Relaxed structures from a DFT study of these cases:
- the reaction Zr* + F* + Hacac(g) → Zr(acac)* + HF(g) at a top Zr atom (originally bonded to already come out onto the surface, 6.4 Å from its site, and has 6 F) on fluorinated monoclinic ZrO2(-111), with 18.0 F per nm²
- the reaction Zr(acac)* + 3 F* → Zr vacancy + ZrF3(acac)(g) at a top Zr atom (originally bonded to already come out onto the surface, 6.4 Å from its site, and has 6 F) on fluorinated monoclinic ZrO2(-111), with 18.0 F per nm²
- the reaction Zr* + 4 F* → Zr vacancy + ZrF4(g) at a top Zr atom (originally bonded to already come out onto the surface, 6.4 Å from its site, and has 6 F) on fluorinated monoclinic ZrO2(-111), with 18.0 F per nm²
- the reaction Zr* + 4 F* + Hacac(g) → Zr vacancy + ZrF3(acac)(g) + HF(g) at a top Zr atom (originally bonded to already come out onto the surface, 6.4 Å from its site, and has 6 F) on fluorinated monoclinic ZrO2(-111), with 18.0 F per nm²
- the reaction Zr* + F* + Sn(acac)2(g) → Zr(acac)* + SnF(acac)(g) at a top Zr atom (originally bonded to already come out onto the surface, 6.4 Å from its site, and has 6 F) on fluorinated monoclinic ZrO2(-111), with 18.0 F per nm²
- the reaction Zr* + 4 F* + Sn(acac)2(g) → Zr vacancy + ZrF3(acac)(g) + SnF(acac)(g) at a top Zr atom (originally bonded to already come out onto the surface, 6.4 Å from its site, and has 6 F) on fluorinated monoclinic ZrO2(-111), with 18.0 F per nm²
- a top Zr atom (originally bonded to already come out onto the surface, 6.4 Å from its site, and has 6 F) carrying 1 acac (the surface has 1 F fewer) on fluorinated monoclinic ZrO2(-111), with 18.0 F per nm²

They can include metastable forms and reference structures, such as a clean host or a free molecule. Learned potentials proposed many of the starting structures, and made any amorphous part.

A slab (C5F47H7O50Zr36), relaxed in r2SCAN+rVV10 with the first 48 atoms held:
145
Lattice="11.9703 0 0 -4.9808 11.1149 0 0 0 30" pbc="T T F"
F 9.416 1.998 6.005
F 3.769 5.708 6.004
F -1.879 9.416 6
F 6.556 1.361 6.582
F 0.907 5.067 6.582
F 7.224 8.771 6.582
F 2.499 2.951 6.812
F 8.819 6.657 6.812
F 3.168 10.36 6.813
F -0.054 2.424 6.918
F 6.268 6.127 6.92
F 0.618 9.832 6.919
F 1.662 0.015 7.116
F 7.983 3.722 7.116
F 2.332 7.427 7.116
F 10.669 0.321 7.457
F 5.018 4.027 7.457
F -0.633 7.733 7.457
Zr 9.733 2.516 7.792
Zr 4.082 6.221 7.793
Zr -1.568 9.925 7.79
O 4.276 0.652 7.855
O -1.375 4.358 7.854
O 4.945 8.062 7.856
Zr 6.382 0.217 8.083
Zr 0.73 3.923 8.081
Zr 7.05 7.628 8.082
Zr 3.832 2.529 8.253
Zr -1.818 6.235 8.253
Zr 4.502 9.94 8.254
F 8.421 0.907 8.529
F 2.77 4.612 8.528
F -2.88 8.319 8.529
Zr 0.496 0.382 8.725
Zr 6.815 4.087 8.724
Zr 1.165 7.793 8.724
F 1.828 2.098 8.913
F 8.149 5.802 8.914
F 2.499 9.507 8.915
O 5.924 2.207 8.965
O 0.273 5.912 8.964
O 6.593 9.617 8.966
O -0.662 2.122 9.224
O 5.658 5.827 9.225
O 0.008 9.533 9.225
O 8.57 3.279 9.473
O 2.92 6.984 9.473
O -2.73 10.69 9.473
O 3.854 2.944 10.2
O -1.805 6.67 10.2
O 4.514 10.355 10.22
O 6.673 0.234 10.548
O 1.005 3.948 10.512
O 7.315 7.674 10.526
O 0.222 0.287 10.844
O 6.542 3.977 10.841
O 0.888 7.69 10.836
Zr 5.571 2.008 11.123
Zr -0.119 5.736 11.148
Zr 6.214 9.437 11.158
O 4.265 0.455 11.336
Zr -0.293 2.364 11.323
O -1.402 4.161 11.284
Zr 6.031 6.07 11.329
O 4.912 7.869 11.34
Zr 0.392 9.76 11.346
O 9.715 1.739 11.488
Zr 8.617 3.545 11.547
O 4.051 5.427 11.533
Zr 2.95 7.235 11.527
O -1.589 9.146 11.532
Zr -2.689 10.941 11.535
Zr 2.768 3.872 11.725
Zr 8.45 0.163 11.804
Zr -2.87 7.586 11.759
O 1.789 1.908 12.02
O 8.067 5.631 11.995
O 2.445 9.271 12.052
O 7.335 1.951 12.403
O 1.646 5.651 12.386
O -3.984 9.388 12.399
O 4.497 2.938 12.68
O -1.177 6.63 12.707
O 5.145 10.351 12.752
O -0.22 2.661 13.404
O 6.002 6.257 13.395
O 0.369 9.908 13.416
O 2.656 0.081 13.647
O 9.055 3.948 13.632
O 3.285 7.385 13.663
O 2.436 3.694 13.899
O -3.294 7.389 13.883
O 2.954 10.987 13.914
F 6.53 3.765 14
F 0.133 0.161 14.059
Zr 1.538 1.813 14.116
Zr 7.808 5.535 14.116
F 0.785 7.404 14.186
Zr 2.129 9.136 14.171
F 5.514 1.2 14.312
O 9.547 1.591 14.274
F 6.204 8.605 14.311
Zr 4.516 3.35 14.619
F -0.145 5.023 14.55
Zr 7.54 1.876 14.702
Zr 2.004 5.653 14.693
Zr -1.271 7.016 14.738
Zr 5.102 10.852 14.724
Zr -3.757 9.368 14.779
O -1.664 8.95 14.983
Zr -1.446 3.23 15.086
O 4.068 5.215 15.069
Zr 4.901 7.078 15.108
Zr -0.785 10.747 15.104
F 3.312 1.871 15.419
F 3.977 9.237 15.408
F 9.438 5.59 15.537
F 0.539 2.407 15.755
F 6.634 5.872 15.758
F 1.003 9.627 15.785
F 8.486 3.238 15.943
F 2.687 7.182 15.948
F 6.545 10.157 16.033
F -2.947 10.878 15.957
F 5.854 2.82 16.051
F 7.649 0.72 16.247
F 1.736 4.729 16.34
F 8.135 8.166 16.27
F -0.28 6.891 16.395
O 10.352 1.342 16.469
F 4.502 0.166 16.901
F 5.192 7.572 16.92
O -1.078 4.004 16.95
C 10.444 1.252 17.761
H 4.122 10.737 17.955
C -0.87 3.611 18.147
H 5.817 10.298 18.141
C 5.076 11.065 18.375
C 10.857 2.303 18.573
H 0.58 5.022 18.693
C -0.377 4.66 19.078
H -1.057 5.514 19.053
H 9.96 0.036 19.454
H 10.959 2.097 19.628
H -0.26 4.295 20.095

A slab (C5F47H7O50Zr36), relaxed in r2SCAN+rVV10 with the first 48 atoms held:
145
Lattice="11.9703 0 0 -4.9808 11.1149 0 0 0 30" pbc="T T F"
F 9.416 1.998 6.005
F 3.769 5.708 6.004
F -1.879 9.416 6
F 6.556 1.361 6.582
F 0.907 5.067 6.582
F 7.224 8.771 6.582
F 2.499 2.951 6.812
F 8.819 6.657 6.812
F 3.168 10.36 6.813
F -0.054 2.424 6.918
F 6.268 6.127 6.92
F 0.618 9.832 6.919
F 1.662 0.015 7.116
F 7.983 3.722 7.116
F 2.332 7.427 7.116
F 10.669 0.321 7.457
F 5.018 4.027 7.457
F -0.633 7.733 7.457
Zr 9.733 2.516 7.792
Zr 4.082 6.221 7.793
Zr -1.568 9.925 7.79
O 4.276 0.652 7.855
O -1.375 4.358 7.854
O 4.945 8.062 7.856
Zr 6.382 0.217 8.083
Zr 0.73 3.923 8.081
Zr 7.05 7.628 8.082
Zr 3.832 2.529 8.253
Zr -1.818 6.235 8.253
Zr 4.502 9.94 8.254
F 8.421 0.907 8.529
F 2.77 4.612 8.528
F -2.88 8.319 8.529
Zr 0.496 0.382 8.725
Zr 6.815 4.087 8.724
Zr 1.165 7.793 8.724
F 1.828 2.098 8.913
F 8.149 5.802 8.914
F 2.499 9.507 8.915
O 5.924 2.207 8.965
O 0.273 5.912 8.964
O 6.593 9.617 8.966
O -0.662 2.122 9.224
O 5.658 5.827 9.225
O 0.008 9.533 9.225
O 8.57 3.279 9.473
O 2.92 6.984 9.473
O -2.73 10.69 9.473
O 3.851 2.997 10.214
O -1.795 6.683 10.201
O 4.53 10.399 10.213
O 6.657 0.262 10.536
O 1.009 3.908 10.508
O 7.356 7.657 10.536
O 0.241 0.3 10.848
O 6.548 3.995 10.839
O 0.895 7.718 10.79
Zr -0.074 5.708 11.116
Zr 5.536 2.022 11.153
Zr 6.204 9.442 11.166
O 4.222 0.461 11.252
Zr -0.279 2.371 11.311
O -1.404 4.142 11.257
Zr 6.052 6.079 11.298
O 4.917 7.878 11.257
Zr 0.395 9.77 11.36
Zr 8.609 3.529 11.527
Zr 2.931 7.246 11.528
Zr -2.687 10.952 11.527
O 9.732 1.735 11.577
O 4.119 5.459 11.595
O -1.569 9.135 11.632
Zr 8.44 0.173 11.786
Zr 2.795 3.92 11.804
Zr -2.848 7.549 11.764
O 2.461 9.352 12.012
O 1.781 1.926 12.08
O 8.108 5.593 12.067
O 1.694 5.671 12.217
O 7.324 1.966 12.401
O -3.994 9.376 12.409
O 4.429 2.886 12.734
O -1.196 6.442 12.716
O 5.192 10.344 12.758
O 6.193 6.561 13.345
F 0.645 7.961 13.299
O -0.24 2.698 13.416
O 0.501 10.364 13.379
O 8.987 3.728 13.631
O 3.405 7.636 13.628
O 2.586 0.025 13.653
F 6.498 3.943 13.908
O -3.168 7.414 13.913
O 8.08 0.008 13.975
Zr 1.515 1.828 14.139
O 2.381 3.7 14.093
Zr 2.137 9.256 14.115
Zr 7.901 5.567 14.158
F 0.159 0.116 14.393
F 5.652 1.413 14.478
O 4.209 5.308 14.592
Zr -0.808 7.118 14.603
Zr -3.503 9.382 14.629
Zr 4.556 3.37 14.715
F 0.235 5.082 14.746
F 6.271 8.87 14.666
Zr 7.667 2.107 14.756
Zr 4.936 7.157 14.821
O -1.431 8.984 14.83
Zr 5.07 10.818 14.796
O 9.749 1.67 15.026
Zr -1.359 3.479 15.015
F -2.169 5.535 15.129
Zr -0.686 10.866 15.09
F 3.351 1.73 15.31
F 1.351 7.202 15.342
F 3.887 9.179 15.503
Zr 2.249 5.306 15.597
F 6.662 6.136 15.747
F 0.478 2.489 15.794
F 1.034 9.692 15.758
F 8.384 3.733 15.9
F -2.77 10.767 16.013
F 6.024 3.093 16.081
F 7.617 1.007 16.332
F 8.163 8.427 16.283
F 3.608 6.748 16.432
F 3.436 3.881 16.485
F 5.808 10.643 16.566
O -0.844 6.935 16.661
F 4.642 0.244 16.902
O -1.184 4.013 16.973
F 1.388 5.157 17.268
C -1.324 6.899 17.847
H -2.2 8.81 18.013
C -1.711 4.41 18.072
H 8.826 2.892 18.373
H -0.492 8.765 18.415
C -1.744 5.737 18.505
C -1.433 8.222 18.527
C 9.669 3.33 18.916
H 10.406 2.535 19.047
H -2.159 5.89 19.491
H -1.695 8.134 19.578
H 9.327 3.691 19.882

A slab (C5F47H7O50Zr36), relaxed in r2SCAN+rVV10 with the first 48 atoms held:
145
Lattice="11.9703 0 0 -4.9808 11.1149 0 0 0 30" pbc="T T F"
F 9.416 1.998 6.005
F 3.769 5.708 6.004
F -1.879 9.416 6
F 6.556 1.361 6.582
F 0.907 5.067 6.582
F 7.224 8.771 6.582
F 2.499 2.951 6.812
F 8.819 6.657 6.812
F 3.168 10.36 6.813
F -0.054 2.424 6.918
F 6.268 6.127 6.92
F 0.618 9.832 6.919
F 1.662 0.015 7.116
F 7.983 3.722 7.116
F 2.332 7.427 7.116
F 10.669 0.321 7.457
F 5.018 4.027 7.457
F -0.633 7.733 7.457
Zr 9.733 2.516 7.792
Zr 4.082 6.221 7.793
Zr -1.568 9.925 7.79
O 4.276 0.652 7.855
O -1.375 4.358 7.854
O 4.945 8.062 7.856
Zr 6.382 0.217 8.083
Zr 0.73 3.923 8.081
Zr 7.05 7.628 8.082
Zr 3.832 2.529 8.253
Zr -1.818 6.235 8.253
Zr 4.502 9.94 8.254
F 8.421 0.907 8.529
F 2.77 4.612 8.528
F -2.88 8.319 8.529
Zr 0.496 0.382 8.725
Zr 6.815 4.087 8.724
Zr 1.165 7.793 8.724
F 1.828 2.098 8.913
F 8.149 5.802 8.914
F 2.499 9.507 8.915
O 5.924 2.207 8.965
O 0.273 5.912 8.964
O 6.593 9.617 8.966
O -0.662 2.122 9.224
O 5.658 5.827 9.225
O 0.008 9.533 9.225
O 8.57 3.279 9.473
O 2.92 6.984 9.473
O -2.73 10.69 9.473
O 3.855 2.973 10.194
O -1.799 6.661 10.222
O 4.523 10.362 10.203
O 6.653 0.25 10.518
O 1.007 3.962 10.542
O 7.347 7.651 10.56
O 0.223 0.275 10.837
O 6.543 3.999 10.844
O 0.897 7.709 10.843
Zr 5.526 2.032 11.163
Zr -0.104 5.745 11.176
Zr 6.225 9.437 11.162
O 4.226 0.458 11.263
Zr -0.281 2.368 11.298
O -1.398 4.16 11.331
Zr 6.057 6.085 11.348
O 4.916 7.887 11.322
Zr 0.387 9.791 11.331
O 9.709 1.733 11.509
Zr 8.6 3.528 11.514
Zr 2.965 7.261 11.535
Zr -2.688 10.937 11.524
O 4.094 5.464 11.551
O -1.57 9.138 11.589
Zr 8.448 0.174 11.743
Zr 2.817 3.886 11.749
Zr -2.831 7.543 11.825
O 1.762 1.891 12.005
O 2.449 9.337 12.028
O 8.125 5.57 12.067
O 7.296 1.95 12.377
O 1.71 5.699 12.386
O -3.972 9.36 12.423
O 4.442 2.886 12.72
O 5.186 10.382 12.712
O -1.162 6.59 12.756
O -0.317 2.522 13.38
O 6.183 6.488 13.385
O 0.456 10.226 13.388
O 8.927 3.621 13.619
O 2.611 0.065 13.654
O 3.247 7.527 13.701
O 2.333 3.68 13.826
O 8.077 0.036 13.922
F 0.805 7.622 13.927
O -3.215 7.355 13.992
Zr 1.491 1.816 14.085
F 6.403 3.812 14.073
Zr 2.151 9.299 14.113
Zr 7.802 5.476 14.157
F 0.183 0.068 14.32
F 0.048 4.931 14.39
O 4.197 5.356 14.536
F 6.207 8.842 14.501
F 5.535 1.439 14.573
Zr 7.642 2.048 14.647
Zr 2.121 5.721 14.653
Zr -3.557 9.352 14.65
Zr 4.349 3.429 14.785
Zr -1.036 7.051 14.835
O -1.486 8.973 14.821
Zr 5.104 10.809 14.751
Zr -1.38 3.395 14.993
O 9.689 1.62 15.097
F -2.264 5.379 15.101
Zr 4.978 7.166 15.131
Zr -0.74 10.855 15.127
F 3.189 1.791 15.425
F 3.869 9.27 15.441
F 0.413 2.419 15.739
F 6.666 5.946 15.77
F 1 9.603 15.757
F 8.172 3.652 15.877
F 0.684 6.52 15.987
F -2.79 10.723 16.018
F 2.586 4.339 16.103
F 3.078 6.932 16.079
F 7.401 1.074 16.287
F 7.97 8.454 16.272
F 5.391 3.317 16.393
F 5.936 10.629 16.471
O -1.611 7.018 16.823
F 4.568 0.164 16.943
O -1.255 4.007 16.935
F 5.352 7.69 16.913
C 10.035 4.219 18.013
C -2.066 6.762 17.986
H 8.862 2.471 18.107
C -2.251 5.475 18.522
H -3.496 8.203 18.542
H -1.845 8.801 18.553
C 9.599 2.988 18.731
H 10.448 2.312 18.847
C -2.466 7.943 18.807
H 9.237 5.462 19.489
H 9.15 3.203 19.697
H -2.419 7.731 19.873

A slab (C5F47H7O50Zr36), relaxed in r2SCAN+rVV10 with the first 48 atoms held:
145
Lattice="11.9703 0 0 -4.9808 11.1149 0 0 0 30" pbc="T T F"
F 9.416 1.998 6.005
F 3.769 5.708 6.004
F -1.879 9.416 6
F 6.556 1.361 6.582
F 0.907 5.067 6.582
F 7.224 8.771 6.582
F 2.499 2.951 6.812
F 8.819 6.657 6.812
F 3.168 10.36 6.813
F -0.054 2.424 6.918
F 6.268 6.127 6.92
F 0.618 9.832 6.919
F 1.662 0.015 7.116
F 7.983 3.722 7.116
F 2.332 7.427 7.116
F 10.669 0.321 7.457
F 5.018 4.027 7.457
F -0.633 7.733 7.457
Zr 9.733 2.516 7.792
Zr 4.082 6.221 7.793
Zr -1.568 9.925 7.79
O 4.276 0.652 7.855
O -1.375 4.358 7.854
O 4.945 8.062 7.856
Zr 6.382 0.217 8.083
Zr 0.73 3.923 8.081
Zr 7.05 7.628 8.082
Zr 3.832 2.529 8.253
Zr -1.818 6.235 8.253
Zr 4.502 9.94 8.254
F 8.421 0.907 8.529
F 2.77 4.612 8.528
F -2.88 8.319 8.529
Zr 0.496 0.382 8.725
Zr 6.815 4.087 8.724
Zr 1.165 7.793 8.724
F 1.828 2.098 8.913
F 8.149 5.802 8.914
F 2.499 9.507 8.915
O 5.924 2.207 8.965
O 0.273 5.912 8.964
O 6.593 9.617 8.966
O -0.662 2.122 9.224
O 5.658 5.827 9.225
O 0.008 9.533 9.225
O 8.57 3.279 9.473
O 2.92 6.984 9.473
O -2.73 10.69 9.473
O 3.852 2.972 10.19
O -1.799 6.671 10.218
O 4.525 10.369 10.202
O 6.658 0.236 10.507
O 0.998 3.954 10.524
O 7.342 7.659 10.557
O 0.23 0.287 10.839
O 6.542 3.997 10.838
O 0.895 7.705 10.845
Zr 5.559 2.015 11.12
Zr -0.113 5.745 11.178
Zr 6.22 9.439 11.155
O 4.241 0.464 11.279
Zr -0.285 2.368 11.31
O -1.403 4.161 11.33
Zr 6.048 6.086 11.341
O 4.913 7.88 11.31
Zr 0.392 9.779 11.331
O 9.719 1.733 11.528
Zr 8.598 3.524 11.526
Zr 2.959 7.245 11.544
Zr -2.685 10.956 11.526
O 4.087 5.447 11.574
O -1.575 9.152 11.575
Zr 2.781 3.887 11.734
Zr 8.447 0.173 11.758
Zr -2.832 7.566 11.808
O 1.764 1.912 12.031
O 8.112 5.59 12.044
O 2.464 9.319 12.03
O 7.305 1.941 12.357
O 1.69 5.671 12.37
O -3.97 9.382 12.412
O 4.465 2.902 12.67
O 5.181 10.374 12.708
O -1.181 6.6 12.756
O -0.285 2.58 13.398
O 6.12 6.447 13.395
O 0.445 10.133 13.379
O 8.923 3.649 13.629
O 2.63 0.099 13.655
O 3.289 7.481 13.7
O 8.058 0.018 13.918
O 2.406 3.687 13.873
F 6.459 3.838 13.932
F 0.823 7.575 13.919
O -3.247 7.383 13.969
Zr 1.5 1.837 14.131
Zr 7.813 5.512 14.117
Zr 2.165 9.258 14.113
F 0.176 0.082 14.261
F 5.555 1.317 14.388
F 0.022 4.962 14.415
F 6.21 8.824 14.493
Zr 4.471 3.36 14.621
Zr -3.581 9.379 14.648
Zr 7.604 2.035 14.741
Zr 5.099 10.801 14.736
O 4.183 5.271 14.836
Zr 2.077 5.706 14.751
Zr -1.053 7.06 14.839
O -1.519 8.981 14.825
Zr -1.408 3.401 15.014
O 9.685 1.608 15.057
F -2.291 5.403 15.122
Zr -0.731 10.832 15.104
Zr 4.966 7.143 15.151
F 3.277 1.852 15.432
F 3.885 9.261 15.441
F 0.995 9.577 15.745
F 0.374 2.343 15.762
F 6.709 5.932 15.766
F 8.319 3.562 15.945
F 0.611 6.624 16.016
F -2.806 10.791 15.99
F 5.803 3.008 16.076
F 3.015 7.022 16.084
F 2.109 4.476 16.247
F 7.457 0.914 16.29
F 7.965 8.494 16.277
F 5.983 10.63 16.435
O -1.681 7.059 16.821
F 4.596 0.18 16.909
O -1.18 4.068 16.928
F 5.354 7.663 16.93
C -1.796 4.26 18.047
C -2.072 6.79 18
H 9.109 2.451 18.246
C -2.152 5.501 18.561
H -3.561 8.163 18.576
H -1.942 8.84 18.556
C 9.86 3.015 18.808
C -2.516 7.954 18.825
H 10.752 2.389 18.865
H 9.391 5.473 19.554
H 9.475 3.218 19.804
H -2.44 7.751 19.89

A slab (C5F47H7O50Zr36), relaxed in r2SCAN+rVV10 with the first 48 atoms held:
145
Lattice="11.9703 0 0 -4.9808 11.1149 0 0 0 30" pbc="T T F"
F 9.416 1.998 6.005
F 3.769 5.708 6.004
F -1.879 9.416 6
F 6.556 1.361 6.582
F 0.907 5.067 6.582
F 7.224 8.771 6.582
F 2.499 2.951 6.812
F 8.819 6.657 6.812
F 3.168 10.36 6.813
F -0.054 2.424 6.918
F 6.268 6.127 6.92
F 0.618 9.832 6.919
F 1.662 0.015 7.116
F 7.983 3.722 7.116
F 2.332 7.427 7.116
F 10.669 0.321 7.457
F 5.018 4.027 7.457
F -0.633 7.733 7.457
Zr 9.733 2.516 7.792
Zr 4.082 6.221 7.793
Zr -1.568 9.925 7.79
O 4.276 0.652 7.855
O -1.375 4.358 7.854
O 4.945 8.062 7.856
Zr 6.382 0.217 8.083
Zr 0.73 3.923 8.081
Zr 7.05 7.628 8.082
Zr 3.832 2.529 8.253
Zr -1.818 6.235 8.253
Zr 4.502 9.94 8.254
F 8.421 0.907 8.529
F 2.77 4.612 8.528
F -2.88 8.319 8.529
Zr 0.496 0.382 8.725
Zr 6.815 4.087 8.724
Zr 1.165 7.793 8.724
F 1.828 2.098 8.913
F 8.149 5.802 8.914
F 2.499 9.507 8.915
O 5.924 2.207 8.965
O 0.273 5.912 8.964
O 6.593 9.617 8.966
O -0.662 2.122 9.224
O 5.658 5.827 9.225
O 0.008 9.533 9.225
O 8.57 3.279 9.473
O 2.92 6.984 9.473
O -2.73 10.69 9.473
O 3.846 2.956 10.195
O -1.806 6.676 10.197
O 4.529 10.399 10.203
O 1 3.931 10.517
O 6.667 0.237 10.551
O 7.344 7.631 10.562
O 0.227 0.309 10.816
O 6.557 4.001 10.826
O 0.902 7.719 10.841
Zr 5.547 2.024 11.135
Zr -0.101 5.746 11.157
Zr 6.207 9.432 11.157
O 4.246 0.459 11.314
Zr -0.263 2.356 11.284
O -1.399 4.157 11.309
O 4.92 7.856 11.253
Zr 6.053 6.067 11.376
Zr 0.411 9.772 11.356
Zr 8.621 3.557 11.477
Zr 2.97 7.243 11.528
Zr -2.687 10.994 11.522
O 9.756 1.751 11.634
O 4.099 5.424 11.607
O -1.567 9.176 11.624
Zr 8.472 0.139 11.801
Zr 2.78 3.86 11.778
Zr -2.848 7.572 11.785
O 1.742 1.904 12.09
O 8.125 5.57 12.114
O 2.5 9.306 12.069
O 7.351 1.982 12.346
O 1.676 5.674 12.333
O -3.962 9.433 12.328
O 4.444 2.858 12.667
O -1.173 6.627 12.671
O 5.173 10.287 12.712
F -0.23 2.747 13.371
O 6.121 6.525 13.418
O 0.541 10.136 13.396
F 8.92 3.694 13.638
O 3.334 7.426 13.623
O 2.665 0.09 13.837
O 2.459 3.752 13.926
O -3.253 7.471 13.943
O 8.119 0.074 13.973
O 6.443 3.898 14.057
F 0.803 7.609 14.065
Zr 7.737 5.48 14.234
Zr 2.236 9.204 14.196
O 0.215 0.196 14.308
Zr 1.444 1.851 14.308
Zr 7.56 2.101 14.532
F 0.05 5.27 14.53
Zr -3.509 9.514 14.517
Zr 4.555 3.394 14.637
O 5.665 1.503 14.719
Zr 2.049 5.75 14.687
Zr -1.208 7.055 14.719
F 6.374 8.872 14.717
Zr 5.287 10.955 14.761
O -1.506 9.052 14.918
F 9.673 1.772 14.982
O 4.143 5.354 15.043
Zr -0.543 10.946 15.045
Zr 4.939 7.205 15.087
F 4.07 9.263 15.27
F -2.476 5.59 15.401
F 3.273 1.87 15.475
F 6.8 6.301 15.834
F 2.512 7.468 15.832
F 1.22 9.932 15.806
F 0.645 2.369 15.954
F 7.935 3.749 15.953
F 1.867 4.905 16.382
F -0.347 7.005 16.449
F -3.728 9.649 16.408
F 7.522 1.432 16.579
F 5.552 10.832 16.637
F 5.39 3.364 16.671
F -0.895 10.982 16.914
F 4.948 7.488 16.974
H -0.519 3.771 17.229
Zr 7.077 3.044 17.872
H 6.694 7.559 18.237
C -0.723 4.083 18.26
O 9.033 3.273 18.386
C 9.796 4.323 18.388
H -0.133 4.972 18.463
O 7.015 4.962 18.53
C 9.275 5.613 18.512
H -1.994 6.433 18.569
C 7.919 5.89 18.655
H -0.419 3.246 18.89
C 7.426 7.246 18.984
H 8.233 7.97 19.049
F 6.372 2.043 19.307
H 6.887 7.202 19.934

A slab (C5F47H7O50Zr36), relaxed in r2SCAN+rVV10 with the first 48 atoms held:
145
Lattice="11.9703 0 0 -4.9808 11.1149 0 0 0 30" pbc="T T F"
F 9.416 1.998 6.005
F 3.769 5.708 6.004
F -1.879 9.416 6
F 6.556 1.361 6.582
F 0.907 5.067 6.582
F 7.224 8.771 6.582
F 2.499 2.951 6.812
F 8.819 6.657 6.812
F 3.168 10.36 6.813
F -0.054 2.424 6.918
F 6.268 6.127 6.92
F 0.618 9.832 6.919
F 1.662 0.015 7.116
F 7.983 3.722 7.116
F 2.332 7.427 7.116
F 10.669 0.321 7.457
F 5.018 4.027 7.457
F -0.633 7.733 7.457
Zr 9.733 2.516 7.792
Zr 4.082 6.221 7.793
Zr -1.568 9.925 7.79
O 4.276 0.652 7.855
O -1.375 4.358 7.854
O 4.945 8.062 7.856
Zr 6.382 0.217 8.083
Zr 0.73 3.923 8.081
Zr 7.05 7.628 8.082
Zr 3.832 2.529 8.253
Zr -1.818 6.235 8.253
Zr 4.502 9.94 8.254
F 8.421 0.907 8.529
F 2.77 4.612 8.528
F -2.88 8.319 8.529
Zr 0.496 0.382 8.725
Zr 6.815 4.087 8.724
Zr 1.165 7.793 8.724
F 1.828 2.098 8.913
F 8.149 5.802 8.914
F 2.499 9.507 8.915
O 5.924 2.207 8.965
O 0.273 5.912 8.964
O 6.593 9.617 8.966
O -0.662 2.122 9.224
O 5.658 5.827 9.225
O 0.008 9.533 9.225
O 8.57 3.279 9.473
O 2.92 6.984 9.473
O -2.73 10.69 9.473
O 3.824 2.973 10.199
O -1.823 6.619 10.209
O 4.533 10.366 10.195
O 6.633 0.248 10.508
O 0.971 3.903 10.502
O 7.368 7.626 10.548
O 0.237 0.29 10.821
O 6.547 4.004 10.822
O 0.881 7.713 10.83
Zr 5.506 2.036 11.129
Zr -0.075 5.722 11.129
Zr 6.26 9.399 11.105
O 4.946 7.868 11.238
O 4.23 0.456 11.315
Zr -0.293 2.34 11.28
Zr 6.039 6.057 11.378
Zr 0.377 9.764 11.353
O 9.694 1.734 11.511
Zr 8.604 3.539 11.487
O -1.379 4.129 11.459
Zr 2.966 7.253 11.548
O 4.107 5.438 11.626
O -1.595 9.148 11.583
Zr -2.696 10.964 11.566
Zr 8.397 0.157 11.699
Zr 2.749 3.886 11.812
Zr -2.864 7.563 11.804
O 2.436 9.332 12.006
O 1.697 1.922 12.14
O 8.115 5.542 12.135
O 1.703 5.681 12.233
O 7.319 1.991 12.312
O -3.989 9.398 12.399
O 4.414 2.9 12.657
O -1.139 6.643 12.659
O 5.257 10.405 12.65
F -0.446 2.149 13.396
O 6.094 6.473 13.435
O 0.482 10.106 13.423
O 3.521 7.722 13.585
O 2.676 0.007 13.726
F 8.883 3.602 13.718
O 8.118 0.023 13.819
O -3.216 7.397 13.928
O 2.361 3.706 13.994
F 0.922 7.481 14.05
O 6.443 3.855 14.156
Zr 7.702 5.459 14.244
Zr 2.221 9.222 14.17
Zr 1.439 1.711 14.305
F 0.035 5.019 14.298
Zr 7.52 1.987 14.544
Zr 5.291 10.808 14.534
O 5.609 1.425 14.592
Zr 4.522 3.351 14.632
Zr -1.146 6.911 14.631
F 6.232 8.834 14.642
Zr -3.44 9.394 14.725
O 0.257 0.008 14.752
O -1.379 8.863 14.93
O 4.006 5.304 15.049
Zr 4.855 7.134 15.106
Zr -0.582 10.875 15.147
F 9.648 1.506 15.175
Zr 1.858 5.494 15.151
F 3.258 1.805 15.423
F 9.483 5.531 15.437
F 3.999 9.483 15.492
F 2.67 7.308 15.846
F 1.078 9.676 15.824
F 0.625 2.491 15.856
F 6.674 6.104 15.855
F 7.719 3.196 16.2
F 0.16 6.507 16.19
F -2.432 10.684 16.17
F 7.424 0.8 16.34
F 8.099 8.531 16.38
F 5.116 3.146 16.655
F 1.972 4.584 16.782
F 4.951 0.536 16.993
F 5.037 7.629 16.95
H -0.91 2.375 17.707
Zr 6.474 1.995 17.809
H 6.678 6.505 18.36
O 8.432 1.96 18.497
C 10.711 2.505 18.738
C 9.28 2.909 18.695
O 6.591 3.865 18.674
C 8.905 4.244 18.853
C 7.577 4.665 18.892
H 9.68 4.972 19.04
H 10.816 1.547 19.246
H -0.63 3.258 19.206
C 7.212 6.071 19.209
F 5.851 1.198 19.403
H 8.082 6.679 19.44
H 6.517 6.078 20.052
